Relaxed structures from a DFT study of one N2 molecule in hydrogenated amorphous silicon nitride (SiN:H) with 20% H (modelled as Si44N62H26)

They can include metastable forms, forms that only their symmetry keeps from distorting, and reference structures, such as a clean host or a free molecule. Many lattices were held, and may come from another functional. Learned potentials proposed many of the starting structures, and made any amorphous part.

A cell of the film with one added N2 (26 H, 64 N and 44 Si atoms), relaxed in r2SCAN+rVV10:
134
Lattice="11.3956 -0.1484 0.1518 -0.1483 11.091 -0.0746 0.1514 -0.0749 10.7624" pbc="T T T"
N 1.53 4.745 0.126
N 7.654 5.657 0.202
Si 8.642 2.431 0.35
N 1.59 10.493 0.354
N 5.613 3.982 0.455
Si 3.828 7.236 0.519
N 6.025 10.246 0.46
H 2.596 10.471 0.52
N 9.848 1.222 0.552
Si 11.039 2.416 0.738
N 9.779 3.669 0.884
Si 6.654 6.903 0.954
N 7.252 1.72 1.052
H 3.627 5.917 1.125
N 0.717 7.418 1.081
Si 7.545 9.735 1.115
Si 0.717 9.263 1.249
N 10.548 9.878 1.335
Si 8.816 5.004 1.433
N 3.29 3.059 1.469
H 3.505 8.297 1.498
Si 1.713 3.868 1.598
N 7.613 8.13 1.695
N 0.714 2.436 1.885
Si 5.986 4.45 2.15
N 9.637 6.282 2.234
N 5.792 6.161 2.282
Si -0.026 6.431 2.333
N 8.068 10.775 2.437
H 5.087 0.191 2.508
N 7.709 4.264 2.569
N 0.637 4.849 2.563
Si 7.217 1.167 2.712
N 5.417 1.098 2.848
Si 9.766 10.365 2.813
Si 4.103 2.279 2.869
N 1.26 9.27 2.866
Si 8.689 7.586 2.986
H 1.636 10.177 3.115
Si 0.945 1.6 3.317
N 5.016 3.695 3.423
N 2.706 1.484 3.579
N 9.768 8.808 3.57
N 11.211 0.163 3.729
H 5.268 8.264 3.656
Si 5.856 6.949 3.846
N 3.958 9.904 3.809
N 0.176 7.045 3.903
Si 0.011 8.708 3.924
N 7.903 2.036 4.086
Si 0.146 4.196 4.109
Si 8.196 3.804 4.175
N 7.552 7.146 4.215
H 2.912 1.13 4.516
N 0.413 2.586 4.607
N 9.836 4.375 4.782
N 4.237 10.248 4.83
Si 5.29 4.363 5.009
N 1.448 4.923 5.006
N 4.888 6.098 5.078
H 7.898 6.721 5.073
N 7 4.399 5.298
Si 1.021 6.519 5.269
Si 10.851 10.898 5.346
N 9.301 0.032 5.441
N 0.208 9.459 5.455
Si 8.021 1.205 5.625
N 2.337 7.548 5.581
H 6.901 10.185 5.591
H 1.828 4.462 5.831
H 8.792 10.399 5.988
N 6.92 -0.03 6.173
Si 0.558 2.425 6.301
H 4.991 2.465 6.332
N 4.625 3.423 6.321
Si 3.778 6.782 6.261
Si 1.701 9.025 6.306
H 2.556 10.205 6.296
Si 10.16 4.914 6.466
N 0.196 0.765 6.667
N 11.211 6.327 6.687
H 1.96 2.614 6.765
N 7.809 2.445 6.894
H 4.329 0.012 6.952
Si 7.35 4.135 6.974
H 9.672 9.111 7.111
N 10.996 3.535 7.151
N 8.702 5.155 7.309
N 3.488 5.482 7.395
N 4.165 8.067 7.362
H 5.146 8.265 7.581
N 4.867 0.397 7.727
N 9.271 9.832 7.715
Si 6.286 10.868 7.73
Si 4.489 4.176 7.901
H 8.557 6.002 7.853
N 1.492 8.456 7.943
H 2.377 1.138 7.984
H 11.434 3.865 8.016
Si 0.112 7.364 8.003
Si 10.55 0.046 8.126
H 10.237 2.271 8.212
H 3.101 5.913 8.24
H 1.491 4.201 8.334
N 6.208 4.444 8.346
N 9.718 1.435 8.517
Si 8.135 1.949 8.506
H 10.342 8.01 8.45
N 6.545 9.295 8.516
N 2.495 0.477 8.747
Si 3.069 8.362 8.705
H 8.399 7.626 8.93
Si 8.243 9.098 8.891
N 7.111 0.742 9.072
Si 4.068 0.207 9.21
N 3.678 3.459 9.302
N 0.277 6.263 9.277
N 11.183 10.595 9.466
Si 1.951 3.58 9.559
N 3.99 9.598 9.585
N 8.117 3.143 9.715
H 10.818 5.62 9.684
Si 1.331 0.442 9.939
N 2.863 7.142 9.931
Si 6.945 4.359 9.991
Si 5.583 9.088 9.989
N 0.991 2.204 10.064
N 8.636 9.797 10.407
N 4.802 1.221 10.455
Si 1.42 6.373 10.518
Si 6.443 0.728 10.696
N 5.599 7.487 10.655
Si 4.421 2.903 10.785
Si 10.075 10.598 10.755

A cell of the film with one added N2 (26 H, 64 N and 44 Si atoms), relaxed in r2SCAN+rVV10:
134
Lattice="11.3956 -0.1484 0.1518 -0.1483 11.091 -0.0746 0.1514 -0.0749 10.7624" pbc="T T T"
N 1.522 4.763 0.12
N 7.644 5.657 0.2
Si 8.629 2.432 0.398
N 1.591 10.527 0.371
N 5.608 3.979 0.457
Si 3.82 7.228 0.493
N 5.995 10.258 0.493
N 9.847 1.237 0.592
H 2.59 10.541 0.575
Si 11.037 2.434 0.751
N 9.772 3.672 0.917
Si 6.638 6.911 0.923
N 7.227 1.722 1.1
H 3.603 5.898 1.06
N 0.732 7.433 1.08
Si 7.525 9.758 1.129
Si 0.727 9.28 1.256
N 10.55 9.879 1.348
Si 8.809 5.01 1.435
N 3.293 3.065 1.485
H 3.502 8.272 1.494
Si 1.717 3.874 1.593
N 7.61 8.137 1.649
N 0.722 2.437 1.89
Si 5.97 4.462 2.146
N 5.725 6.178 2.232
N 9.657 6.287 2.199
Si -0.011 6.432 2.32
N 8.055 10.763 2.468
N 7.695 4.287 2.58
N 0.64 4.849 2.554
H 5.05 0.096 2.747
Si 7.198 1.14 2.75
Si 9.758 10.359 2.827
N 5.402 1.037 2.94
Si 4.105 2.245 2.883
Si 8.697 7.581 2.921
N 1.28 9.273 2.872
H 1.671 10.171 3.139
Si 0.952 1.574 3.309
N 5.031 3.675 3.423
N 2.715 1.393 3.544
N 9.765 8.791 3.562
N 11.196 0.16 3.741
H 5.246 8.336 3.718
Si 5.817 6.971 3.788
N 0.186 7.039 3.892
Si 0.015 8.701 3.915
N 7.904 2.028 4.103
Si 0.164 4.18 4.098
N 7.54 7.055 4.073
Si 8.201 3.79 4.177
H 2.951 0.917 4.419
N 0.451 2.574 4.598
N 9.849 4.356 4.781
H 7.882 6.439 4.803
Si 5.305 4.366 5.005
N 1.475 4.909 4.981
N 4.884 6.1 5.033
Si 1.041 6.502 5.249
N 7.021 4.402 5.316
N 9.282 -0.008 5.441
N 0.219 9.449 5.446
Si 10.84 10.876 5.355
Si 8.014 1.186 5.64
N 2.357 7.529 5.556
H 6.838 10.187 5.599
H 1.848 4.45 5.811
H 8.748 10.333 5.936
H 2.67 10.17 6.081
N 6.88 -0.023 6.176
Si 3.801 6.791 6.246
Si 1.748 9.03 6.24
Si 0.594 2.398 6.29
H 4.983 2.469 6.319
N 4.633 3.432 6.317
Si 10.195 4.881 6.467
N 7.482 7.926 6.461
N 0.187 0.753 6.667
N 11.242 6.298 6.673
H 1.997 2.569 6.762
N 7.82 2.42 6.91
N 6.888 7.09 6.897
H 4.315 0.052 6.962
Si 7.373 4.108 6.991
N 11.049 3.512 7.135
H 9.601 9.164 7.129
N 4.155 8.103 7.342
N 8.756 5.075 7.351
N 3.543 5.507 7.404
H 5.12 8.334 7.587
N 4.855 0.432 7.738
H 0.09 3.994 7.848
N 9.252 9.88 7.765
Si 6.275 10.904 7.752
Si 4.508 4.174 7.903
N 1.502 8.502 7.892
H 2.373 1.17 7.994
H 8.667 5.853 7.996
Si 0.12 7.395 7.955
Si 10.553 0.066 8.147
H 10.252 2.299 8.219
H 1.505 4.237 8.33
H 3.178 5.95 8.254
H 10.322 8.02 8.344
N 6.224 4.404 8.358
N 9.741 1.464 8.545
Si 8.151 1.955 8.534
N 6.53 9.358 8.574
N 2.481 0.492 8.743
Si 3.058 8.389 8.686
Si 8.23 9.161 8.951
N 7.098 0.777 9.097
H 8.408 7.697 9.058
Si 4.051 0.224 9.218
N 3.676 3.469 9.304
N 0.262 6.329 9.268
N 11.183 10.611 9.49
Si 1.95 3.601 9.555
N 3.97 9.616 9.582
H 10.786 5.717 9.679
N 8.126 3.139 9.754
Si 1.33 0.465 9.949
N 2.852 7.162 9.904
Si 6.944 4.344 10.001
Si 5.558 9.116 10.009
N 0.986 2.227 10.067
N 8.616 9.883 10.445
N 4.784 1.227 10.472
Si 1.413 6.397 10.504
N 5.584 7.499 10.629
Si 6.425 0.738 10.724
Si 4.411 2.91 10.792
Si 10.081 10.624 10.784

A cell of the film with one added N2 (26 H, 64 N and 44 Si atoms), relaxed in r2SCAN+rVV10:
134
Lattice="11.3956 -0.1484 0.1518 -0.1483 11.091 -0.0746 0.1514 -0.0749 10.7624" pbc="T T T"
Si 4.263 2.933 0.075
N 1.548 4.73 0.183
N 7.657 5.606 0.24
Si 8.626 2.382 0.409
Si 3.916 7.117 0.377
N 1.598 10.453 0.372
N 5.617 3.931 0.504
N 6.029 10.202 0.476
N 9.84 1.179 0.59
H 2.599 10.452 0.564
Si 11.033 2.374 0.788
H 3.86 5.724 0.779
N 9.763 3.617 0.946
Si 6.671 6.872 0.969
N 7.227 1.673 1.111
N 0.702 7.376 1.112
Si 7.548 9.7 1.133
Si 0.724 9.227 1.273
H 3.569 8.087 1.438
N 10.554 9.84 1.361
N 3.284 2.993 1.517
Si 8.803 4.958 1.481
Si 1.709 3.845 1.662
N 7.614 8.1 1.717
N 0.726 2.385 1.923
Si 5.979 4.428 2.193
N 5.791 6.156 2.309
N 9.606 6.253 2.273
Si 11.327 6.238 2.515
N 8.069 10.727 2.466
N 7.693 4.235 2.619
N 0.508 4.771 2.576
H 5.046 0.058 2.781
Si 7.2 1.1 2.765
Si 9.769 10.326 2.838
Si 4.1 2.207 2.916
N 2.949 5.655 2.86
N 1.29 9.234 2.884
N 5.402 1 2.96
Si 8.677 7.564 3.019
H 1.684 10.133 3.14
N 3.025 6.727 3.156
Si 0.949 1.546 3.352
N 5.018 3.646 3.462
N 2.709 1.384 3.614
N 9.78 8.771 3.596
N 11.209 0.115 3.757
H 5.194 8.287 3.774
N 0.178 7.011 3.927
Si 5.837 6.958 3.887
Si 0.03 8.677 3.938
N 7.898 1.992 4.12
Si 0.084 4.139 4.138
Si 8.179 3.759 4.219
N 7.531 7.154 4.249
H 2.936 0.946 4.511
N 0.403 2.538 4.636
N 9.803 4.326 4.84
N 1.374 4.876 5.04
Si 5.295 4.323 5.052
N 4.913 6.063 5.132
H 7.869 6.746 5.119
N 6.997 4.354 5.346
Si 0.976 6.474 5.319
Si 10.852 10.859 5.375
N 9.299 -0.006 5.476
N 0.233 9.428 5.469
N 2.32 7.462 5.64
H 6.885 10.145 5.601
Si 8.016 1.164 5.656
H 1.802 4.399 5.83
H 8.79 10.359 6.02
H 2.696 10.108 6.105
N 6.895 -0.066 6.177
Si 0.556 2.389 6.332
Si 3.783 6.732 6.304
Si 1.747 8.993 6.277
H 4.978 2.423 6.365
N 4.62 3.384 6.361
Si 10.144 4.872 6.522
N 0.204 0.726 6.695
N 11.172 6.309 6.73
H 1.957 2.588 6.795
N 7.805 2.396 6.935
H 4.314 -0.001 6.976
Si 7.343 4.084 7.021
H 9.684 9.079 7.131
N 10.995 3.497 7.194
N 8.69 5.103 7.37
N 3.495 5.441 7.44
N 4.171 8.038 7.372
H 5.153 8.237 7.586
N 4.865 0.377 7.747
N 9.284 9.799 7.735
Si 6.285 10.843 7.743
Si 4.487 4.129 7.947
H 8.541 5.949 7.914
N 1.506 8.485 7.934
H 2.384 1.125 8.019
Si 0.124 7.374 8.025
H 11.445 3.825 8.053
Si 10.56 0.011 8.154
H 10.241 2.235 8.264
H 3.098 5.877 8.278
H 1.487 4.184 8.396
N 6.203 4.389 8.393
N 9.72 1.393 8.55
Si 8.138 1.904 8.547
H 10.37 8.025 8.509
N 6.558 9.271 8.511
Si 3.071 8.355 8.702
N 2.496 0.451 8.771
H 8.406 7.594 8.937
Si 8.25 9.066 8.903
N 7.103 0.704 9.103
Si 4.07 0.18 9.236
N 0.289 6.259 9.294
N 3.674 3.421 9.351
N 11.19 10.565 9.497
Si 1.951 3.555 9.616
N 4.006 9.566 9.595
H 10.799 5.673 9.71
N 8.113 3.088 9.766
N 2.852 7.111 9.896
Si 1.335 0.415 9.969
Si 6.942 4.306 10.036
Si 5.608 9.064 9.982
N 0.985 2.177 10.104
N 8.642 9.757 10.425
N 4.799 1.182 10.488
Si 1.42 6.352 10.544
N 5.677 7.45 10.59
Si 6.435 0.687 10.733
Si 10.079 10.56 10.781

A cell of the film with one added N2 (26 H, 64 N and 44 Si atoms), relaxed in r2SCAN+rVV10:
134
Lattice="11.3956 -0.1484 0.1518 -0.1483 11.091 -0.0746 0.1514 -0.0749 10.7624" pbc="T T T"
N 1.475 4.804 0.095
N 7.634 5.715 0.218
N 1.549 10.56 0.342
Si 8.601 2.489 0.368
N 9.815 1.284 0.519
N 5.596 4.045 0.457
Si 3.787 7.275 0.522
N 6.008 10.286 0.467
H 2.525 10.627 0.629
Si 11.004 2.489 0.687
N 9.744 3.73 0.874
Si 6.623 6.944 0.973
N 7.218 1.774 1.084
H 3.587 5.957 1.13
N 0.676 7.471 1.068
Si 7.529 9.773 1.115
Si 0.685 9.312 1.228
N 10.518 9.927 1.328
N 3.265 3.175 1.443
Si 8.788 5.057 1.442
H 3.463 8.334 1.504
Si 1.678 3.938 1.564
N 7.584 8.174 1.704
N 0.652 2.523 1.849
Si 5.952 4.495 2.163
N 5.757 6.214 2.307
N 9.606 6.328 2.256
Si -0.053 6.481 2.33
N 8.048 10.812 2.435
H 5.052 0.143 2.55
N 7.681 4.303 2.57
N 0.634 4.914 2.552
Si 7.182 1.184 2.727
N 5.378 1.071 2.834
Si 4.072 2.268 2.777
N 1.251 9.318 2.842
Si 9.737 10.402 2.806
Si 8.658 7.638 2.999
H 1.58 10.243 3.078
N 2.67 1.269 3.169
Si 0.936 1.596 3.213
N 4.985 3.693 3.423
N 9.754 8.853 3.572
N 11.165 0.22 3.707
H 2.953 0.479 3.737
H 5.155 8.374 3.718
Si 5.799 7.046 3.851
N 0.167 7.098 3.893
Si 0.004 8.757 3.91
N 7.855 2.058 4.101
Si 0.183 4.2 4.082
Si 8.188 3.824 4.165
N 7.498 7.246 4.223
N 0.59 2.602 4.564
N 9.856 4.349 4.754
Si 5.292 4.423 4.996
N 1.458 4.962 4.983
N 4.873 6.152 5.07
H 7.823 6.813 5.085
Si 1.018 6.551 5.244
N 7.006 4.455 5.282
Si 10.997 -0.136 5.406
N 0.228 9.521 5.43
N 9.295 0.086 5.454
N 4.329 1.1 5.457
Si 7.986 1.231 5.646
N 2.335 7.573 5.555
H 6.93 10.182 5.645
N 3.239 1.061 5.685
H 1.842 4.514 5.814
H 8.8 10.458 6.016
N 6.928 -0.034 6.223
H 2.688 10.136 6.179
Si 0.616 2.45 6.277
Si 3.767 6.835 6.254
Si 1.725 9.056 6.263
H 5.168 2.646 6.421
N 4.69 3.548 6.367
Si 10.17 4.926 6.432
N 0.198 0.811 6.654
N 11.213 6.346 6.662
N 7.743 2.485 6.907
H 1.948 2.709 6.873
Si 7.333 4.19 6.97
N 11.006 3.548 7.095
H 9.648 9.171 7.102
H 4.215 10.829 7.091
N 8.717 5.173 7.288
N 3.453 5.546 7.388
N 4.164 8.112 7.365
H 5.148 8.284 7.593
N 9.252 9.88 7.722
N 4.893 0.304 7.827
H 8.59 6.028 7.825
Si 6.328 10.858 7.791
Si 4.493 4.291 7.924
N 1.5 8.505 7.908
H 2.434 1.183 7.993
H 11.443 3.866 7.966
Si 0.108 7.42 7.957
Si 10.532 0.109 8.109
H 10.189 2.329 8.067
H 3.016 5.969 8.211
H 1.467 4.295 8.319
N 6.211 4.547 8.363
H 10.351 8.092 8.354
N 9.702 1.508 8.464
Si 8.113 1.997 8.517
N 6.564 9.285 8.556
Si 3.059 8.397 8.707
N 2.506 0.515 8.755
H 8.459 7.64 8.944
Si 8.262 9.106 8.911
N 7.126 0.773 9.111
Si 4.057 0.213 9.286
N 3.664 3.536 9.292
N 0.233 6.351 9.259
Si 1.929 3.648 9.53
N 11.159 10.656 9.454
H 10.775 5.693 9.642
N 3.967 9.602 9.637
N 8.08 3.188 9.726
Si 1.31 0.505 9.916
N 2.831 7.176 9.925
N 0.968 2.267 10.021
Si 6.933 4.425 10.001
Si 5.571 9.109 10.01
N 8.628 9.829 10.416
N 4.783 1.282 10.484
Si 1.374 6.431 10.501
Si 6.424 0.775 10.72
N 5.567 7.514 10.676
Si 10.055 10.656 10.748
Si 4.399 2.981 10.773

A cell of the film with one added N2 (26 H, 64 N and 44 Si atoms), relaxed in r2SCAN+rVV10:
134
Lattice="11.4759 -0.229 0.0506 -0.2291 11.1888 0.0693 0.0506 0.0698 11.2441" pbc="T T T"
N 0.894 3.971 0.115
Si 1.269 8.439 0.078
N 10.539 1.558 0.31
H 2.902 1.751 0.273
Si 6.816 8.451 0.335
N 8.276 9.407 0.337
N 5.641 4.332 0.422
N 1.106 6.792 0.515
N 5.549 9.638 0.542
H 0.173 9.272 0.615
H 8.766 3.971 0.705
N 2.811 8.965 0.703
N 9.768 4.134 0.83
N 5.576 3.344 0.928
N 2.576 1.91 1.224
H 6.103 6.592 1.437
Si 1.488 3.229 1.544
H 5.031 1.121 1.706
N 6.62 7.432 1.679
Si 10.386 1.198 1.951
Si 8.785 9.701 2.03
Si 1.237 6.269 2.141
N 4.641 0.344 2.247
Si 5.483 10.124 2.254
N 1.973 4.689 2.361
Si 9.877 4.868 2.39
Si 2.832 8.984 2.442
N 10.264 10.641 2.362
Si 2.929 0.757 2.475
H 9.067 1.593 2.502
N 0.198 2.393 2.506
N 8.269 5.552 2.707
N 11.069 6.122 2.721
N 9.063 8.183 2.764
N 1.81 10.417 2.788
H 4.856 6.298 2.914
Si 7.718 7.152 2.92
N 7.193 10.194 2.87
N 2.201 7.444 2.977
H 2.719 4.65 3.052
N 4.488 8.956 3.086
Si 0.141 10.421 3.447
Si 10.313 7.396 3.655
N 2.458 1.819 3.79
Si 5.137 7.452 3.799
Si 0.78 2.031 4.045
N 9.737 3.986 3.959
H 4.712 0.774 4.243
Si 8.531 5.152 4.34
N 6.778 7.342 4.416
N 11.178 8.717 4.357
H 7.305 1.687 4.523
N 0.366 0.447 4.64
Si 2.534 7.23 4.635
Si 7.421 10.607 4.596
N 6.834 0.852 4.865
N 9.49 6.522 4.896
N 9.215 -0.064 4.981
H 9.721 10.431 5.056
N 4.376 0.775 5.21
H 5.422 4.837 5.208
H 7.406 4.776 5.168
N 4.159 7.077 5.152
N 0.464 3.248 5.254
N 1.748 5.866 5.32
Si 3.053 1.73 5.381
N 2.067 8.718 5.357
Si 10.28 3.575 5.528
N 3.28 3.392 5.793
Si 1.772 4.219 5.83
Si 0.459 8.808 5.885
H 2.755 9.071 6.015
N 6.996 9.548 5.952
N 8.914 2.644 6.093
Si 7.093 7.835 6.117
Si 5.725 1.115 6.151
Si 9.208 0.978 6.35
Si 4.82 4.014 6.272
Si 0.575 0.386 6.369
Si 9.908 6.416 6.539
N 2.042 1.173 6.641
N 5.981 2.775 6.628
Si 4.329 6.797 6.832
N -0.038 7.404 6.779
N 10.321 4.738 6.884
Si 1.377 6.459 6.908
Si 7.62 3.291 7.108
H 7.505 4.756 7.135
N 8.442 7.161 7.063
N 0.337 9.985 7.081
N 10.712 0.893 7.178
N 5.785 7.558 7.34
N 5.498 -0.002 7.504
N 7.962 0.616 7.451
N 1.432 4.742 7.538
N 4.317 5.159 7.481
N 2.787 7.307 7.497
Si 6.802 10.382 7.479
H 2.262 1.475 7.586
H 8.219 7.168 8.059
Si 11.19 4.295 8.373
Si 2.982 4.797 8.551
H 4.361 1.97 8.692
N 7.964 2.908 8.758
Si 0.221 9.732 8.812
Si 10.785 1.064 8.884
N 7.177 9.456 8.895
Si 5.042 0.708 9.03
Si 5.965 8.149 8.967
Si 7.913 1.244 9.075
H 3.113 3.455 9.132
N 10.891 2.784 9.228
Si 2.812 7.643 9.159
N 0.598 0.207 9.307
N 10.126 8.959 9.388
H 7.685 3.592 9.453
H 10.077 7.946 9.536
N 9.3 0.358 9.622
N 11.238 5.42 9.582
N 4.323 8.399 9.585
N 1.439 8.674 9.585
N 2.614 5.969 9.753
H 2.772 11.104 9.817
Si 8.724 9.837 9.891
N 6.494 0.928 9.961
N 3.737 11.065 10.152
H 0.773 0.3 10.312
N 6.772 7.371 10.268
Si 1.077 5.628 10.579
H 6.396 6.483 10.593
H 6.535 0.255 10.733
Si 4.12 9.558 10.901
H 9.945 1.059 10.986
Si 10.857 3.236 10.969

A cell of the film with one added N2 (26 H, 64 N and 44 Si atoms), relaxed in r2SCAN+rVV10:
134
Lattice="11.4759 -0.229 0.0506 -0.2291 11.1888 0.0693 0.0506 0.0698 11.2441" pbc="T T T"
N 0.889 3.973 0.123
Si 1.268 8.44 0.087
N 10.535 1.558 0.318
H 2.89 1.755 0.273
Si 6.817 8.445 0.341
N 8.277 9.403 0.344
N 1.104 6.793 0.523
N 5.55 9.631 0.547
H 0.173 9.274 0.623
H 8.762 3.993 0.705
N 2.811 8.965 0.711
N 9.766 4.136 0.838
N 2.571 1.911 1.226
H 6.103 6.585 1.451
H 4.985 1.06 1.594
Si 1.486 3.231 1.551
N 5.734 3.765 1.71
N 6.622 7.425 1.685
Si 10.383 1.198 1.958
Si 8.784 9.701 2.036
Si 1.237 6.272 2.15
N 4.63 0.332 2.22
Si 5.483 10.118 2.257
N 1.969 4.69 2.37
Si 9.879 4.87 2.398
Si 2.831 8.987 2.45
N 10.262 10.642 2.369
Si 2.922 0.756 2.476
H 9.064 1.592 2.512
N 0.195 2.394 2.513
N 5.578 3.351 2.731
N 8.276 5.557 2.718
N 11.07 6.124 2.732
N 9.062 8.185 2.775
N 1.805 10.417 2.795
H 4.846 6.312 2.919
Si 7.718 7.153 2.929
N 7.192 10.192 2.876
N 2.2 7.446 2.986
H 2.711 4.648 3.066
N 4.488 8.959 3.098
Si 0.138 10.422 3.456
Si 10.312 7.397 3.665
N 2.456 1.821 3.79
Si 5.134 7.456 3.812
N 9.738 3.987 3.967
Si 0.779 2.033 4.051
H 4.724 0.807 4.24
Si 8.534 5.153 4.349
N 6.776 7.34 4.424
N 11.176 8.718 4.367
H 7.285 1.682 4.508
N 0.366 0.449 4.647
Si 2.531 7.232 4.644
Si 7.423 10.601 4.603
N 6.839 0.845 4.875
N 9.489 6.523 4.907
N 9.217 -0.073 4.99
H 9.722 10.42 5.07
N 4.38 0.783 5.202
H 7.402 4.772 5.167
H 5.43 4.856 5.235
N 4.156 7.078 5.162
N 0.465 3.248 5.261
N 1.744 5.868 5.328
Si 3.056 1.736 5.38
N 2.066 8.721 5.365
Si 10.281 3.574 5.537
N 3.283 3.398 5.792
Si 1.772 4.221 5.837
Si 0.458 8.81 5.895
H 2.754 9.072 6.024
N 6.995 9.543 5.96
N 8.916 2.641 6.102
Si 7.091 7.83 6.126
Si 5.725 1.115 6.153
Si 4.821 4.017 6.28
Si 0.578 0.389 6.376
Si 9.209 0.974 6.356
Si 9.907 6.416 6.549
N 2.049 1.174 6.642
N 5.981 2.774 6.629
Si 4.325 6.794 6.842
N -0.039 7.406 6.789
N 10.32 4.738 6.892
Si 1.375 6.458 6.918
Si 7.62 3.289 7.113
H 7.505 4.754 7.138
N 8.439 7.156 7.074
N 0.34 9.988 7.09
N 10.714 0.894 7.185
N 5.783 7.554 7.348
N 5.496 -0.002 7.506
N 7.965 0.61 7.458
N 1.431 4.741 7.545
N 4.313 5.157 7.494
N 2.784 7.307 7.506
Si 6.801 10.379 7.485
H 2.273 1.474 7.587
H 8.213 7.157 8.069
Si 11.188 4.295 8.381
Si 2.978 4.794 8.562
H 4.358 1.967 8.695
N 7.958 2.907 8.764
Si 0.221 9.733 8.82
Si 10.784 1.065 8.891
N 7.174 9.453 8.904
Si 5.04 0.707 9.034
Si 5.963 8.145 8.973
Si 7.912 1.243 9.08
H 3.106 3.451 9.141
N 10.888 2.785 9.237
Si 2.809 7.641 9.168
N 0.598 0.208 9.316
N 10.126 8.96 9.394
H 7.642 3.575 9.459
H 10.078 7.946 9.541
N 9.299 0.357 9.63
N 11.236 5.423 9.588
N 4.323 8.394 9.593
N 1.439 8.675 9.594
N 2.611 5.968 9.762
H 2.772 11.102 9.825
Si 8.723 9.836 9.898
N 6.492 0.925 9.967
N 3.738 11.061 10.156
H 0.771 0.301 10.321
N 6.773 7.365 10.272
Si 1.074 5.629 10.587
H 6.404 6.473 10.597
H 6.536 0.241 10.729
Si 4.12 9.555 10.908
H 9.941 1.059 10.993
Si 10.852 3.236 10.978

A cell of the film with one added N2 (26 H, 64 N and 44 Si atoms), relaxed in r2SCAN+rVV10:
134
Lattice="11.4759 -0.229 0.0506 -0.2291 11.1888 0.0693 0.0506 0.0698 11.2441" pbc="T T T"
N 0.925 3.859 0.126
Si 1.249 8.306 0.102
N 1.454 0.013 0.337
N 10.249 1.733 0.342
Si 6.795 8.43 0.339
N 8.25 9.395 0.335
N 0.13 11.037 0.257
H 2.996 1.852 0.389
N 1.164 6.659 0.524
N 5.518 9.605 0.55
N 2.775 8.909 0.711
H 8.8 3.886 0.796
N 9.766 4.223 0.845
H 0.086 8.912 0.767
N 2.729 2.028 1.354
H 6.088 6.562 1.445
Si 1.485 3.206 1.596
H 5.034 1.105 1.75
N 6.589 7.412 1.683
Si 10.275 1.265 1.97
Si 8.747 9.703 2.035
Si 1.213 6.234 2.176
N 4.641 0.321 2.279
Si 5.455 10.093 2.259
N 1.903 4.66 2.447
Si 9.851 4.901 2.398
N 10.181 10.679 2.397
Si 2.944 0.766 2.533
N 0.195 2.327 2.491
Si 2.798 8.967 2.454
H 9.037 1.652 2.683
N 8.236 5.555 2.727
N 11.042 6.148 2.718
N 9.023 8.184 2.767
N 1.807 10.412 2.836
H 4.832 6.275 2.917
Si 7.685 7.148 2.928
N 7.149 10.172 2.863
N 2.179 7.422 2.982
H 2.712 4.628 3.064
N 4.457 8.932 3.092
Si 0.102 10.426 3.447
Si 10.276 7.399 3.648
N 2.42 1.795 3.84
Si 5.112 7.431 3.799
N 9.724 4.006 3.965
Si 0.741 1.995 4.055
H 4.668 0.729 4.284
N 11.153 8.703 4.328
H 7.166 1.65 4.448
Si 8.505 5.153 4.353
N 6.749 7.33 4.423
N 0.321 0.422 4.646
Si 2.522 7.2 4.63
Si 7.372 10.572 4.586
N 9.155 -0.082 4.941
N 6.783 0.81 4.876
N 9.464 6.527 4.904
H 9.69 10.447 5.023
N 4.331 0.744 5.249
H 5.366 4.77 5.167
H 7.386 4.785 5.192
N 4.143 7.053 5.154
N 0.417 3.222 5.256
N 1.735 5.835 5.306
Si 3.005 1.694 5.422
N 2.036 8.672 5.36
Si 10.235 3.556 5.528
N 3.229 3.354 5.839
Si 1.727 4.191 5.816
Si 0.417 8.759 5.844
H 2.709 9.037 6.027
N 6.971 9.521 5.957
N 8.839 2.646 6.059
Si 7.073 7.811 6.123
Si 5.691 1.08 6.175
Si 9.118 0.974 6.286
Si 4.782 3.976 6.262
Si 0.51 0.347 6.382
Si 9.88 6.387 6.543
N 5.938 2.743 6.644
N 1.984 1.129 6.658
Si 4.313 6.775 6.831
N -0.058 7.36 6.778
N 10.281 4.707 6.9
Si 1.37 6.441 6.883
N 0.245 9.918 7.025
N 10.616 0.883 7.086
Si 7.573 3.276 7.111
N 8.418 7.132 7.075
H 7.44 4.739 7.153
N 5.766 7.531 7.346
N 7.912 0.606 7.437
N 5.468 -0.049 7.517
N 1.391 4.736 7.528
N 4.298 5.136 7.464
N 2.77 7.284 7.495
Si 6.779 10.353 7.484
H 2.168 1.488 7.588
H 8.188 7.124 8.069
Si 11.178 4.211 8.354
Si 2.959 4.751 8.51
H 4.361 1.929 8.72
Si 10.734 1.034 8.78
N 7.957 2.885 8.752
Si 0.202 9.685 8.756
N 7.161 9.426 8.898
N 0.602 0.215 9
Si 5.048 0.668 9.045
Si 5.947 8.117 8.971
Si 7.908 1.222 9.068
H 3.077 3.4 9.073
N 10.912 2.7 9.179
Si 2.788 7.595 9.16
N 10.126 8.949 9.411
H 7.714 3.567 9.462
N 9.305 0.319 9.579
H 1.312 0.587 9.607
H 10.099 7.949 9.631
N 4.299 8.336 9.602
N 1.398 8.62 9.6
N 11.186 5.162 9.725
N 2.587 5.91 9.718
H 2.829 10.919 9.677
Si 8.711 9.817 9.893
N 6.499 0.895 9.971
N 3.74 10.994 10.131
N 6.761 7.345 10.272
Si 1.127 5.497 10.613
H 6.392 6.454 10.599
H 6.55 0.217 10.737
Si 10.823 3.345 10.903
Si 4.096 9.501 10.914
H 9.883 1.109 10.962
